Relaxed surfaces of Ba2Ni3 (P-3m1)

Miller indices refer to the conventional cell with roughly a = 4.2 Å, c = 9.1 Å. A slab's termination, or an adsorbate's site, needn't be the most stable one. Unless it was free, the lattice is the bulk crystal's, which may come from another functional.

A (0001) slab (4 Ba and 6 Ni atoms, net moment 2 μB), relaxed in r2SCAN:
10
Lattice="4.166 0 0 -2.083 3.6079 0 0 0 29.9819" pbc="T T F"
Ba 2.083 1.203 7.939
Ni 0 2.405 10.068
Ni 0 0 10.349
Ni 2.083 1.203 10.644
Ba 0 2.405 12.819
Ba 2.083 1.203 17.163
Ni 0 2.405 19.338
Ni 0 0 19.633
Ni 2.083 1.203 19.914
Ba 0 2.405 22.042
